Relaxed crystal structures

Ca3CdO4 (C2/m), relaxed in HSE06:
{"group": "C2/m", "cell": {"a": 11.151, "b": 3.383, "c": 5.838, "beta": 99.93}, "sites": [["Cd", "2a", 0, 0, 0], ["Ca", "2d", 0, 0.5, 0.5], ["Ca", "4i", 0.7477, 0, 0.2472], ["O", "4i", 0.1261, 0, 0.3778], ["O", "4i", 0.3741, 0, 0.1256]]}

Ca3CdO4 (I4/mmm), relaxed in HSE06:
{"group": "I4/mmm", "cell": {"a": 4.776, "c": 9.519}, "sites": [["Cd", "2a", 0, 0, 0], ["Ca", "2b", 0, 0, 0.5], ["Ca", "4d", 0, 0.5, 0.25], ["O", "4c", 0, 0.5, 0], ["O", "4e", 0, 0, 0.2511]]}

PbBe3O4 (P-62c), relaxed in HSE06:
{"group": "P-62c", "cell": {"a": 4.593, "c": 9.029}, "sites": [["Pb", "2d", "2/3", "1/3", 0.25], ["Be", "2a", 0, 0, 0], ["Be", "4f", "1/3", "2/3", 0.07], ["O", "6g", 0.3341, 0, 0], ["O", "2c", "1/3", "2/3", 0.25]]}

Mg3ZnO4 (I4/mmm), relaxed in HSE06:
{"group": "I4/mmm", "cell": {"a": 4.218, "c": 8.455}, "sites": [["Zn", "2a", 0, 0, 0], ["Mg", "2b", 0, 0, 0.5], ["Mg", "4d", 0, 0.5, 0.25], ["O", "4c", 0, 0.5, 0], ["O", "4e", 0, 0, 0.2542]]}

Mg3ZnO4 (P63mc), relaxed in HSE06:
{"group": "P6_3mc", "cell": {"a": 6.538, "c": 5.113}, "sites": [["Zn", "2b", "1/3", "2/3", 0], ["Mg", "6c", 0.8325, 0.1675, 0.0002], ["O", "2b", "1/3", "2/3", 0.3905], ["O", "6c", 0.8346, 0.1654, 0.3877]]}

Mg3ZnO4 (P4/mmm), relaxed in HSE06:
{"group": "P4/mmm", "cell": {"a": 2.986, "c": 8.438}, "sites": [["Zn", "1a", 0, 0, 0], ["Mg", "2h", 0.5, 0.5, 0.2498], ["Mg", "1b", 0, 0, 0.5], ["O", "1c", 0.5, 0.5, 0], ["O", "2g", 0, 0, 0.2525], ["O", "1d", 0.5, 0.5, 0.5]]}
